Relaxed structures from a DFT study of interstitial H in amorphous In-Ga oxide (In:Ga = 1:5)

They can include metastable forms and reference structures, such as a clean host or a free molecule. Learned potentials proposed many of the starting structures, and made any amorphous part.

A periodic cell (Ga60HIn12O108, charge +1), relaxed in HSE06:
181
Lattice="12.9408 0 0 0 12.9408 0 0 0 12.9408" pbc="T T T"
Ga 6.138 5.318 0.129
O 9.581 12.311 0.08
O 6.082 8.6 0.236
In 12.088 8.101 0.285
Ga 10.03 1.194 0.382
O 8.291 1.786 0.415
O 5.796 2.004 0.432
O 2.879 2.23 0.397
Ga 5.115 10.274 0.422
Ga 7.897 8.336 0.512
O 8.58 9.997 0.711
In 2.78 0.217 0.801
O 7.541 4.312 0.837
O 1.021 8.457 0.906
O 6.492 11.567 0.857
Ga 5.656 0.239 1.126
O 0.165 3.323 1.086
O 12.884 6.092 1.13
O 11.649 0.581 1.229
Ga 9.386 4.241 1.306
O 10.456 2.769 1.391
O 1.4 11.848 1.432
Ga 1.937 3.365 1.504
Ga 1.87 6.783 1.477
O 10.51 8.206 1.545
O 11.762 10.855 1.494
O 2.74 5.036 1.579
O 5.417 5.956 1.749
In 2.179 9.944 1.727
Ga 7.071 2.575 1.751
O 7.977 7.093 1.855
Ga 12.07 2.191 2.168
O 10.349 5.51 2.208
O 4.352 10.432 2.176
Ga 12.736 12.378 2.232
O 4.233 0.173 2.342
In 9.937 10.097 2.278
O 6.949 0.821 2.527
O 2.999 8.023 2.628
Ga 4.255 4.825 2.687
O 0.63 1.157 2.785
O 5.235 3.255 2.944
Ga 12.137 5.856 2.895
Ga 6.518 6.862 2.929
Ga 9.621 7.177 2.94
O 8.341 3.237 3.025
O 2.091 3.234 3.359
O 1.106 6.494 3.4
Ga 4.264 9.084 3.497
O 9.693 11.832 3.493
Ga 7.932 12.628 3.58
O 5.934 8.4 3.715
O 1.303 9.74 3.706
Ga 4.868 11.966 3.685
O 9.043 8.9 3.768
O 11.319 7.22 3.931
O 6.665 11.359 3.892
O 11.224 2.131 3.97
O 12.637 4.493 4.101
O 12.553 11.898 4.068
Ga 9.435 2.292 4.237
Ga 1.618 1.645 4.296
Ga 1.612 4.843 4.321
O 3.452 5.303 4.295
O 8.661 6.194 4.341
Ga 1.744 8.02 4.312
O 6.044 5.806 4.409
Ga 4.811 2.272 4.459
In 7.489 4.384 4.593
O 4.062 10.576 4.639
In 7.306 9.557 4.784
Ga 1.217 11.249 4.764
O 4.882 0.47 4.934
O 8.552 0.828 4.942
Ga 10.962 11.689 4.895
O 2.128 12.851 4.862
O 3.415 8.214 5.238
Ga 12.103 3.155 5.268
Ga 11.705 8.202 5.389
O 3.216 2.259 5.508
O 6.21 2.958 5.5
O 9.146 3.566 5.516
In 4.493 6.477 5.596
O 0.704 2.317 5.783
O 11.234 9.997 5.769
O 0.482 7.65 5.858
H 9.413 10.348 5.855
O 8.597 10.871 5.883
Ga 8.918 6.861 5.984
Ga 3.384 0.387 6.179
O 1.52 4.908 6.246
O 7.526 7.985 6.314
O 1.729 10.51 6.319
Ga 3.707 10.004 6.377
O 10.638 12.697 6.425
Ga 8.711 12.64 6.535
O 10.435 7.714 6.747
O 6.893 12.93 6.706
Ga 6.778 1.839 6.799
O 11.342 3.329 6.91
O 5.864 9.932 6.859
Ga 2.054 3.108 7.019
O 3.993 11.818 7.096
Ga 0.683 6.272 7.169
O 9.113 5.582 7.335
Ga 9.533 3.725 7.357
Ga 5.75 11.719 7.507
O 4.443 6.49 7.611
O 8.109 2.648 7.847
Ga 7.085 8.892 7.85
O 2.639 1.143 7.858
O 3.681 3.548 7.928
O 3.133 9.109 7.931
In 10.706 9.573 7.884
Ga 1.479 9.935 8.007
O 5.756 1.893 8.312
O 12.084 6.099 8.332
Ga 10.848 12.804 8.31
O 8.583 9.85 8.389
O 8.992 12.741 8.445
Ga 10.275 6.475 8.483
O 12.818 9.194 8.512
Ga 12.082 3.047 8.635
O 0.948 3.374 8.587
O 1.594 6.879 8.65
Ga 4.54 4.939 8.659
Ga 3.341 7.473 8.892
O 11.829 1.183 9.018
Ga 4.086 1.921 9.036
O 6.362 4.723 9.084
O 11.172 11.195 9.083
O 10.44 3.751 9.179
O 1.414 11.358 9.225
O 6.327 11.563 9.21
O 6.663 7.839 9.331
Ga 2.215 0.034 9.39
Ga 6.935 2.934 9.379
Ga 8.137 11.4 9.413
O 10.545 8.166 9.544
O 4.017 0.11 9.809
In 12.855 7.448 9.81
O 9.067 5.972 9.931
Ga 7.212 6.132 9.925
O 3.803 5.876 10.025
Ga 1.477 3.064 10.415
In 12.764 10.613 10.377
O 1.228 1.108 10.55
O 3.324 2.801 10.511
O 3.7 8.427 10.458
O 8.193 2.872 10.738
O 5.772 2.284 10.831
Ga 12.298 1.106 10.897
O 12.506 3.112 10.869
Ga 9.985 3.177 10.871
Ga 5.326 12.221 10.876
Ga 9.741 9.146 10.974
O 8.594 10.569 10.988
In 5.645 8.452 11.108
O 0.824 8.847 11.082
O 7.121 12.818 11.418
Ga 9.942 6.234 11.531
O 5.553 10.493 11.503
O 10.588 1.578 11.573
O 1.569 4.57 11.586
O 6.566 6.406 11.635
O 11.796 6.622 11.55
O 12.337 12.272 11.584
Ga 3.196 5.431 11.708
Ga 7.212 1.687 11.874
Ga 2.487 8.601 11.877
O 11.268 9.765 11.866
O 9.037 7.768 12.022
Ga 4.385 2.602 12.114
O 10.19 4.553 12.267
O 4.609 4.451 12.454
In 12.57 4.641 12.477
O 4.422 12.857 12.529
Ga 7.945 11.487 12.599
O 2.728 6.929 12.659
Ga 11.202 11.491 12.802
O 3.242 9.935 12.853

A periodic cell (Ga60HIn12O108, charge +1), relaxed in r2SCAN:
181
Lattice="12.9408 0 0 0 12.9408 0 0 0 12.9408" pbc="T T T"
O 9.598 12.3 0.107
Ga 6.148 5.375 0.227
In 12.181 8.157 0.182
O 6.018 8.612 0.284
Ga 10.033 1.181 0.379
O 8.274 1.749 0.426
O 5.779 1.982 0.414
O 2.896 2.252 0.382
Ga 5.117 10.335 0.429
Ga 7.831 8.325 0.496
O 8.588 9.958 0.683
O 7.527 4.274 0.817
In 2.756 0.248 0.854
O 6.545 11.595 0.892
O 1.08 8.47 0.998
O 0.189 3.349 1.083
O 12.915 6.099 1.087
Ga 5.641 0.237 1.164
O 11.705 0.582 1.169
Ga 9.366 4.199 1.271
O 10.472 2.751 1.363
Ga 1.967 3.388 1.509
Ga 1.89 6.787 1.523
O 11.808 10.853 1.461
O 1.409 11.845 1.502
O 2.788 5.055 1.609
O 10.664 8.189 1.556
Ga 7.04 2.582 1.755
O 8.012 7.058 1.794
In 2.235 9.971 1.83
O 5.521 5.992 1.887
Ga 12.094 2.197 2.146
O 10.357 5.466 2.127
In 9.981 10.077 2.229
O 4.444 10.461 2.223
Ga 12.725 12.389 2.264
O 4.226 0.207 2.405
O 6.888 0.85 2.575
Ga 4.305 4.862 2.737
O 3.054 8.075 2.722
O 0.669 1.179 2.755
Ga 12.151 5.778 2.824
Ga 9.671 7.144 2.841
O 8.352 3.218 3.012
O 5.289 3.27 2.961
Ga 6.707 6.854 3.116
O 2.17 3.224 3.356
O 1.11 6.515 3.392
O 9.647 11.859 3.381
Ga 4.412 9.075 3.535
Ga 7.933 12.662 3.558
O 9.098 8.844 3.69
Ga 4.883 11.944 3.723
O 6.088 8.434 3.819
O 1.197 9.755 3.764
O 11.234 2.119 3.941
O 12.694 4.415 4.022
O 11.242 6.937 3.995
O 6.723 11.367 4.009
O 12.485 12.012 4.116
Ga 9.45 2.285 4.243
O 8.49 6.26 4.239
Ga 1.644 1.652 4.284
Ga 1.623 4.835 4.311
O 3.437 5.328 4.31
Ga 1.798 8.034 4.332
H 12.393 9.878 4.276
Ga 4.825 2.219 4.437
O 6.006 5.771 4.531
In 7.433 4.316 4.596
O 4.031 10.567 4.644
Ga 1.165 11.319 4.816
In 7.557 9.636 4.853
O 11.638 9.786 4.902
Ga 10.795 11.618 4.889
O 2.151 12.861 4.855
O 4.911 0.435 4.984
O 8.555 0.826 4.965
Ga 12.124 3.121 5.247
O 3.43 8.219 5.31
Ga 11.762 7.975 5.363
O 3.243 2.251 5.514
O 6.218 2.871 5.503
O 9.179 3.622 5.477
In 4.449 6.447 5.679
O 0.721 2.289 5.782
Ga 8.902 6.889 5.902
O 0.538 7.562 5.88
O 9.208 10.799 5.935
Ga 3.381 0.397 6.204
O 1.539 4.864 6.241
O 1.694 10.506 6.337
O 7.595 8.076 6.38
Ga 3.699 9.976 6.387
O 10.724 12.819 6.38
Ga 8.782 12.562 6.549
O 10.391 7.891 6.621
O 6.951 12.813 6.698
Ga 6.815 1.737 6.779
O 11.368 3.37 6.885
O 5.73 9.912 6.88
Ga 2.073 3.083 7.032
O 3.936 11.825 7.127
Ga 0.704 6.202 7.2
Ga 9.547 3.755 7.327
O 9.173 5.649 7.266
Ga 5.703 11.712 7.506
O 4.458 6.512 7.691
In 10.11 9.715 7.706
O 8.107 2.667 7.8
O 2.616 1.181 7.876
O 3.713 3.558 7.939
Ga 6.88 8.862 7.9
O 3.125 9.105 7.966
Ga 1.49 9.962 8.048
O 5.771 1.811 8.297
O 12.037 6.154 8.304
Ga 10.889 12.826 8.252
O 8.184 10.054 8.408
Ga 10.229 6.562 8.502
O 9.014 12.772 8.468
Ga 12.082 3.068 8.621
O 0.95 3.42 8.587
O 12.918 9.127 8.623
Ga 4.528 4.945 8.729
O 1.641 6.729 8.698
O 11.175 11.116 8.801
Ga 3.33 7.489 8.942
O 11.862 1.195 9.006
Ga 4.105 1.931 9.07
O 10.418 3.751 9.145
O 6.358 4.701 9.113
O 6.173 11.725 9.241
Ga 6.941 2.907 9.34
O 1.366 11.396 9.251
Ga 2.15 0.077 9.415
O 6.556 7.798 9.375
O 10.303 8.293 9.384
Ga 7.975 11.618 9.539
In 12.926 7.391 9.823
O 3.923 0.179 9.908
O 9.032 5.955 9.925
Ga 7.172 6.116 9.98
O 3.892 5.939 10.116
In 12.641 10.537 10.265
Ga 1.471 3.121 10.422
O 3.332 2.896 10.513
O 3.583 8.488 10.507
O 1.215 1.176 10.601
O 8.184 2.845 10.717
O 5.75 2.264 10.813
Ga 9.978 3.174 10.844
O 12.475 3.164 10.849
Ga 12.286 1.118 10.889
Ga 9.66 9.157 10.946
Ga 5.251 12.224 10.899
O 8.585 10.627 10.979
In 5.539 8.42 11.17
O 0.705 8.769 11.275
O 7.156 12.801 11.362
Ga 9.892 6.227 11.542
O 11.738 6.623 11.485
O 5.572 10.492 11.508
O 12.28 12.244 11.464
O 10.575 1.572 11.558
O 1.564 4.638 11.582
O 6.569 6.43 11.703
Ga 3.212 5.459 11.765
O 11.204 9.777 11.814
Ga 7.206 1.677 11.867
O 9.002 7.772 12.01
Ga 2.429 8.626 11.991
Ga 4.395 2.661 12.114
O 10.152 4.537 12.255
O 4.63 4.486 12.523
In 12.542 4.653 12.465
Ga 7.967 11.479 12.616
O 4.417 12.731 12.614
O 2.795 6.956 12.738
Ga 11.228 11.503 12.773
O 3.244 9.97 12.914

A periodic cell (Ga60HIn12O108, charge +1), relaxed in HSE06:
181
Lattice="12.9408 0 0 0 12.9408 0 0 0 12.9408" pbc="T T T"
O 9.607 12.3 0.086
Ga 6.154 5.366 0.231
In 12.195 8.148 0.173
O 6.035 8.619 0.252
Ga 10.041 1.18 0.37
O 8.282 1.74 0.416
O 5.785 1.976 0.432
O 2.9 2.238 0.413
Ga 5.114 10.327 0.418
Ga 7.841 8.327 0.487
O 8.603 9.957 0.67
O 7.541 4.268 0.814
In 2.787 0.237 0.871
O 6.546 11.578 0.871
O 1.072 8.463 1.015
O 0.187 3.351 1.099
O 12.915 6.089 1.086
Ga 5.66 0.223 1.163
O 11.699 0.589 1.18
Ga 9.38 4.212 1.242
O 10.46 2.752 1.36
O 11.808 10.867 1.441
Ga 1.963 3.377 1.529
Ga 1.885 6.781 1.527
O 10.675 8.187 1.534
O 1.429 11.854 1.519
O 2.783 5.045 1.626
Ga 7.074 2.56 1.745
O 8.012 7.071 1.792
In 2.234 9.964 1.823
O 5.541 5.967 1.903
O 10.356 5.468 2.125
Ga 12.081 2.199 2.15
In 9.997 10.07 2.202
O 4.44 10.448 2.211
Ga 12.731 12.393 2.257
O 4.253 0.181 2.403
O 6.92 0.827 2.553
Ga 4.301 4.857 2.745
O 3.057 8.08 2.723
O 0.645 1.185 2.776
Ga 12.151 5.782 2.821
Ga 9.674 7.147 2.827
O 8.33 3.212 3.031
O 5.272 3.271 2.999
Ga 6.718 6.851 3.125
O 2.152 3.223 3.375
O 1.119 6.518 3.393
O 9.648 11.827 3.375
Ga 4.418 9.08 3.526
Ga 7.949 12.649 3.553
O 9.112 8.851 3.663
Ga 4.893 11.948 3.739
O 6.096 8.439 3.803
O 1.213 9.76 3.764
O 11.217 2.158 3.943
O 12.692 4.439 4.036
O 11.245 6.952 3.977
O 6.731 11.369 4.021
O 12.486 11.993 4.103
O 8.487 6.265 4.235
Ga 1.619 1.654 4.3
Ga 9.436 2.296 4.257
Ga 1.623 4.843 4.319
O 3.439 5.327 4.32
Ga 1.806 8.041 4.323
H 12.394 9.887 4.282
Ga 4.811 2.235 4.474
In 7.406 4.307 4.593
O 6.019 5.79 4.561
O 4.047 10.562 4.644
In 7.58 9.631 4.816
Ga 1.165 11.316 4.817
O 11.647 9.788 4.909
Ga 10.794 11.611 4.878
O 2.13 12.87 4.872
O 4.888 0.445 4.986
O 8.577 0.808 4.95
Ga 12.119 3.141 5.247
O 3.434 8.217 5.307
Ga 11.756 7.977 5.353
O 3.227 2.255 5.537
O 6.212 2.871 5.53
O 9.136 3.62 5.494
In 4.442 6.453 5.676
O 0.706 2.303 5.791
Ga 8.891 6.893 5.898
O 0.528 7.56 5.869
O 9.195 10.798 5.928
Ga 3.366 0.397 6.212
O 1.528 4.869 6.248
O 1.699 10.508 6.339
O 7.599 8.101 6.365
Ga 3.705 9.977 6.389
O 10.722 12.8 6.367
Ga 8.776 12.56 6.535
O 10.382 7.903 6.606
O 6.949 12.838 6.711
Ga 6.807 1.756 6.819
O 11.348 3.375 6.878
O 5.71 9.916 6.91
Ga 2.067 3.091 7.039
O 3.941 11.829 7.12
Ga 0.699 6.217 7.196
Ga 9.534 3.768 7.334
O 9.179 5.664 7.265
Ga 5.704 11.717 7.508
O 4.448 6.501 7.682
In 10.084 9.719 7.693
O 8.1 2.683 7.825
O 2.619 1.174 7.889
Ga 6.875 8.864 7.891
O 3.694 3.558 7.965
O 3.122 9.099 7.964
Ga 1.5 9.967 8.049
Ga 10.894 12.808 8.232
O 5.763 1.841 8.328
O 12.037 6.184 8.303
O 8.173 10.054 8.403
Ga 10.231 6.583 8.495
O 9.024 12.751 8.452
Ga 12.072 3.05 8.601
O 0.935 3.403 8.59
O 0.004 9.125 8.649
Ga 4.53 4.945 8.727
O 1.636 6.732 8.693
O 11.192 11.098 8.762
Ga 3.327 7.481 8.936
O 11.843 1.188 8.997
Ga 4.091 1.933 9.082
O 10.426 3.746 9.146
O 6.356 4.716 9.124
O 6.181 11.751 9.239
O 1.37 11.393 9.254
Ga 2.154 0.071 9.422
Ga 6.936 2.928 9.365
O 6.56 7.802 9.371
O 10.28 8.307 9.367
Ga 7.976 11.615 9.528
In 0.001 7.391 9.826
O 3.924 0.178 9.918
O 9.038 5.965 9.92
Ga 7.18 6.126 9.987
O 3.873 5.923 10.108
In 12.641 10.535 10.252
Ga 1.464 3.11 10.422
O 3.323 2.874 10.537
O 3.592 8.46 10.509
O 1.204 1.169 10.587
O 8.193 2.839 10.722
O 5.756 2.289 10.842
Ga 9.984 3.174 10.842
Ga 12.282 1.115 10.875
O 12.479 3.157 10.866
Ga 9.661 9.16 10.939
Ga 5.253 12.225 10.902
O 8.583 10.629 10.969
In 5.545 8.429 11.154
O 0.709 8.759 11.285
O 12.272 12.239 11.442
O 7.148 12.803 11.37
Ga 9.909 6.234 11.528
O 11.751 6.628 11.479
O 5.543 10.489 11.491
O 10.582 1.577 11.556
O 1.565 4.627 11.58
O 6.565 6.422 11.704
Ga 3.209 5.453 11.762
O 11.21 9.776 11.794
Ga 7.208 1.674 11.867
O 9.008 7.771 11.998
Ga 2.435 8.613 11.985
Ga 4.395 2.663 12.135
O 10.162 4.547 12.245
O 4.625 4.489 12.533
In 12.561 4.642 12.469
Ga 7.976 11.481 12.609
O 4.423 12.73 12.62
O 2.775 6.943 12.737
Ga 11.229 11.496 12.751
O 3.238 9.952 12.914

A periodic cell (Ga60HIn12O108, charge +1), relaxed in r2SCAN:
181
Lattice="12.9408 0 0 0 12.9408 0 0 0 12.9408" pbc="T T T"
In 12.187 8.199 0.133
O 9.568 12.287 0.1
Ga 6.151 5.328 0.157
O 5.999 8.59 0.251
Ga 10.017 1.179 0.391
O 8.272 1.755 0.441
O 5.785 2.014 0.424
O 2.863 2.229 0.39
Ga 7.812 8.316 0.421
Ga 5.1 10.308 0.43
O 8.539 9.949 0.685
In 2.735 0.208 0.815
O 7.546 4.306 0.849
O 6.499 11.593 0.875
O 1.075 8.453 0.992
Ga 5.625 0.256 1.142
O 0.155 3.362 1.125
O 12.925 6.1 1.076
O 11.656 0.569 1.196
Ga 9.389 4.233 1.324
O 10.47 2.771 1.371
O 11.778 10.832 1.401
Ga 1.941 3.363 1.514
Ga 1.925 6.779 1.5
O 1.371 11.823 1.469
O 2.785 5.015 1.572
O 10.745 8.233 1.644
Ga 7.05 2.587 1.768
O 5.456 5.974 1.792
O 7.983 7.078 1.777
In 2.216 9.959 1.835
Ga 12.075 2.169 2.157
O 10.389 5.531 2.218
In 9.928 10.156 2.195
O 4.408 10.451 2.209
Ga 12.685 12.341 2.257
O 4.202 0.184 2.365
O 6.878 0.853 2.565
Ga 4.287 4.819 2.688
O 3.086 8.033 2.683
O 0.618 1.123 2.78
Ga 12.22 5.781 2.805
Ga 9.566 7.172 2.84
O 5.27 3.249 2.949
O 8.37 3.242 3.015
Ga 6.566 6.896 2.968
H 11.557 8.047 3.009
O 2.045 3.217 3.371
O 1.182 6.457 3.366
O 9.64 11.865 3.406
Ga 4.394 9.076 3.535
Ga 7.924 12.665 3.558
O 6.106 8.484 3.721
O 9.162 8.874 3.709
Ga 4.881 11.938 3.687
O 11.579 7.418 3.807
O 1.231 9.679 3.761
O 11.238 2.176 3.951
O 6.706 11.369 3.959
O 12.386 11.842 4.056
O 12.622 4.576 4.174
Ga 1.579 1.602 4.309
Ga 9.451 2.286 4.256
Ga 1.638 4.819 4.346
O 3.49 5.253 4.308
O 8.701 6.212 4.279
Ga 1.833 7.989 4.317
Ga 4.803 2.224 4.448
O 6.091 5.844 4.459
In 7.476 4.359 4.592
O 4.071 10.561 4.645
Ga 1.012 11.193 4.845
O 4.857 0.427 4.949
O 8.521 0.854 4.949
In 7.539 9.651 4.857
O 2.012 12.791 4.907
Ga 10.763 11.53 4.98
Ga 12.095 3.168 5.28
O 3.492 8.188 5.266
O 3.193 2.215 5.487
O 6.196 2.925 5.495
O 9.164 3.598 5.511
Ga 11.902 8.25 5.483
In 4.496 6.412 5.652
O 0.681 2.307 5.794
O 11.633 10.026 5.835
Ga 8.938 6.871 5.937
O 0.603 7.531 5.878
O 9.048 10.851 5.91
Ga 3.327 0.336 6.167
O 1.588 4.855 6.262
O 7.591 8.034 6.337
O 1.744 10.448 6.323
Ga 3.717 9.972 6.371
O 10.671 12.831 6.398
Ga 8.735 12.599 6.533
O 10.471 7.741 6.613
O 6.906 12.873 6.681
Ga 6.798 1.791 6.777
O 11.346 3.385 6.922
O 5.825 9.935 6.855
Ga 2.06 3.054 7.034
O 3.947 11.804 7.121
Ga 0.722 6.176 7.212
O 9.118 5.622 7.316
Ga 9.53 3.753 7.366
Ga 5.714 11.727 7.5
In 10.344 9.727 7.6
O 4.46 6.475 7.662
O 8.102 2.66 7.83
O 2.604 1.16 7.854
O 3.704 3.536 7.93
Ga 6.978 8.871 7.871
O 3.171 9.087 7.951
Ga 1.522 9.935 8.035
O 5.767 1.833 8.298
O 12.068 6.096 8.313
Ga 10.85 12.837 8.264
O 8.383 9.926 8.421
Ga 10.263 6.551 8.464
O 8.973 12.782 8.461
Ga 12.073 3.075 8.646
O 0.946 3.408 8.594
O 12.912 9.156 8.591
Ga 4.533 4.921 8.712
O 1.633 6.761 8.705
Ga 3.341 7.469 8.924
O 11.12 11.159 8.92
O 11.837 1.203 9.015
Ga 4.097 1.915 9.042
O 6.361 4.698 9.112
O 10.413 3.755 9.189
O 1.404 11.37 9.241
O 6.237 11.634 9.225
O 6.575 7.809 9.344
Ga 2.169 0.058 9.4
Ga 6.935 2.902 9.366
O 10.44 8.258 9.374
Ga 8.049 11.511 9.46
O 3.963 0.14 9.837
In 12.884 7.424 9.798
O 9.05 5.987 9.918
Ga 7.192 6.123 9.948
O 3.891 5.922 10.093
In 12.665 10.567 10.257
Ga 1.476 3.093 10.421
O 3.33 2.85 10.504
O 3.584 8.476 10.491
O 1.219 1.147 10.583
O 5.751 2.244 10.814
O 8.171 2.879 10.757
Ga 12.282 1.115 10.886
O 12.488 3.143 10.869
Ga 9.967 3.177 10.881
Ga 9.681 9.153 10.854
Ga 5.288 12.236 10.874
O 8.557 10.591 10.979
In 5.546 8.446 11.117
O 0.706 8.788 11.258
O 7.13 12.813 11.39
Ga 9.915 6.231 11.524
O 11.762 6.624 11.497
O 5.548 10.504 11.512
O 12.3 12.257 11.484
O 10.57 1.572 11.576
O 1.576 4.605 11.588
Ga 3.215 5.441 11.745
O 6.606 6.435 11.684
O 11.197 9.779 11.783
Ga 7.199 1.681 11.885
O 9.062 7.794 12.012
Ga 2.433 8.624 11.971
Ga 4.377 2.601 12.11
O 10.164 4.56 12.288
O 4.633 4.449 12.474
In 12.555 4.648 12.462
O 4.407 12.851 12.545
Ga 7.929 11.478 12.595
O 2.794 6.946 12.711
Ga 11.196 11.5 12.729
O 3.225 9.976 12.903

A periodic cell (Ga60HIn12O108, charge +1), relaxed in HSE06:
181
Lattice="12.9408 0 0 0 12.9408 0 0 0 12.9408" pbc="T T T"
In 12.216 8.197 0.109
O 9.586 12.29 0.073
Ga 6.176 5.344 0.2
O 6.011 8.605 0.204
Ga 10.038 1.181 0.377
O 8.29 1.734 0.426
O 2.882 2.226 0.429
Ga 7.814 8.321 0.397
Ga 5.102 10.306 0.414
O 5.797 2.009 0.452
O 8.56 9.949 0.656
In 2.77 0.206 0.836
O 7.582 4.29 0.831
O 6.511 11.577 0.852
O 1.08 8.454 1.002
Ga 5.65 0.24 1.145
O 0.166 3.368 1.142
O 12.932 6.095 1.069
O 11.655 0.585 1.206
Ga 9.416 4.26 1.281
O 10.464 2.784 1.361
O 11.785 10.856 1.374
Ga 1.95 3.368 1.538
Ga 1.934 6.782 1.511
O 1.401 11.839 1.496
O 2.803 5.017 1.605
O 10.781 8.244 1.615
Ga 7.109 2.556 1.745
O 8.001 7.092 1.741
In 2.23 9.958 1.832
O 5.553 5.937 1.885
Ga 12.067 2.18 2.162
O 10.395 5.537 2.224
In 9.95 10.161 2.154
O 4.424 10.423 2.201
Ga 12.694 12.349 2.252
O 4.235 0.152 2.368
O 6.916 0.831 2.546
Ga 4.305 4.831 2.722
O 3.094 8.03 2.687
O 0.586 1.128 2.812
Ga 12.23 5.79 2.798
Ga 9.585 7.193 2.782
O 8.344 3.23 3.034
O 5.266 3.257 3.023
H 11.575 8.052 3.012
Ga 6.7 6.846 3.085
O 2.028 3.213 3.392
O 1.181 6.465 3.365
O 9.644 11.837 3.397
Ga 4.429 9.047 3.518
Ga 7.943 12.655 3.556
O 6.139 8.456 3.729
O 9.187 8.887 3.66
Ga 4.89 11.916 3.7
O 11.574 7.422 3.795
O 1.258 9.684 3.753
O 11.216 2.22 3.951
O 6.719 11.367 3.965
O 12.388 11.81 4.043
O 12.62 4.596 4.176
O 8.569 6.275 4.197
Ga 1.552 1.603 4.333
Ga 9.436 2.307 4.274
O 3.474 5.261 4.323
Ga 1.842 7.996 4.311
Ga 1.632 4.824 4.35
Ga 4.773 2.202 4.478
In 7.369 4.273 4.588
O 6.079 5.826 4.571
O 4.099 10.524 4.641
In 7.577 9.646 4.806
Ga 1.018 11.185 4.839
O 8.541 0.842 4.941
O 1.984 12.795 4.927
O 4.818 0.405 4.952
Ga 10.766 11.521 4.968
Ga 12.092 3.189 5.275
O 3.486 8.172 5.271
O 3.168 2.202 5.51
O 6.154 2.871 5.549
O 9.1 3.627 5.508
Ga 11.882 8.239 5.481
In 4.455 6.401 5.683
O 0.661 2.319 5.809
O 11.603 10.009 5.833
Ga 8.887 6.852 5.893
O 0.586 7.53 5.866
O 9.036 10.851 5.893
Ga 3.302 0.322 6.18
O 1.573 4.856 6.267
O 7.599 8.07 6.316
O 1.743 10.436 6.316
Ga 3.724 9.953 6.371
O 10.669 12.812 6.382
Ga 8.729 12.595 6.517
O 10.428 7.732 6.571
O 6.898 12.873 6.694
Ga 6.781 1.778 6.841
O 11.312 3.388 6.902
O 5.778 9.923 6.901
Ga 2.054 3.056 7.045
O 3.936 11.795 7.12
Ga 0.713 6.189 7.204
O 9.105 5.637 7.289
Ga 9.503 3.768 7.36
Ga 5.699 11.717 7.505
In 10.297 9.734 7.57
O 4.443 6.466 7.682
O 8.087 2.679 7.848
O 2.605 1.155 7.871
Ga 6.964 8.868 7.859
O 3.689 3.536 7.959
O 3.157 9.072 7.951
Ga 1.529 9.944 8.033
Ga 10.854 12.824 8.242
O 12.055 6.136 8.292
O 5.762 1.849 8.355
Ga 10.252 6.588 8.418
O 8.353 9.945 8.395
O 8.981 12.773 8.438
Ga 12.058 3.06 8.613
O 0.927 3.397 8.597
O 12.938 9.153 8.612
Ga 4.529 4.919 8.732
O 1.622 6.748 8.704
Ga 3.325 7.459 8.931
O 11.127 11.144 8.877
O 11.822 1.201 9.001
Ga 4.082 1.92 9.067
O 6.357 4.716 9.135
O 10.419 3.751 9.177
O 1.4 11.375 9.237
O 6.237 11.677 9.224
O 6.583 7.815 9.348
O 10.406 8.284 9.332
Ga 2.167 0.057 9.409
Ga 6.932 2.93 9.395
Ga 8.041 11.519 9.441
In 12.895 7.423 9.792
O 3.953 0.15 9.861
O 9.057 6 9.893
Ga 7.199 6.135 9.968
O 3.87 5.908 10.105
In 12.659 10.565 10.231
Ga 1.47 3.096 10.424
O 3.326 2.847 10.536
O 3.585 8.454 10.498
O 1.21 1.154 10.571
O 8.189 2.868 10.757
Ga 9.683 9.165 10.836
Ga 12.282 1.12 10.867
O 5.76 2.288 10.857
O 12.492 3.148 10.885
Ga 9.981 3.183 10.871
Ga 5.286 12.244 10.882
O 8.563 10.605 10.955
In 5.545 8.463 11.095
O 0.71 8.777 11.264
O 12.294 12.256 11.449
O 7.122 12.82 11.397
Ga 9.935 6.247 11.489
O 11.776 6.638 11.48
O 5.519 10.507 11.489
O 10.584 1.584 11.57
O 1.584 4.598 11.602
O 6.613 6.428 11.7
Ga 3.22 5.439 11.762
O 11.206 9.78 11.755
Ga 7.205 1.682 11.883
O 9.065 7.801 11.978
Ga 2.436 8.617 11.976
Ga 4.388 2.63 12.144
O 10.179 4.582 12.269
O 4.643 4.473 12.516
In 12.577 4.64 12.467
Ga 7.945 11.485 12.58
O 4.418 12.838 12.565
O 2.788 6.941 12.722
Ga 11.204 11.496 12.697
O 3.224 9.968 12.906
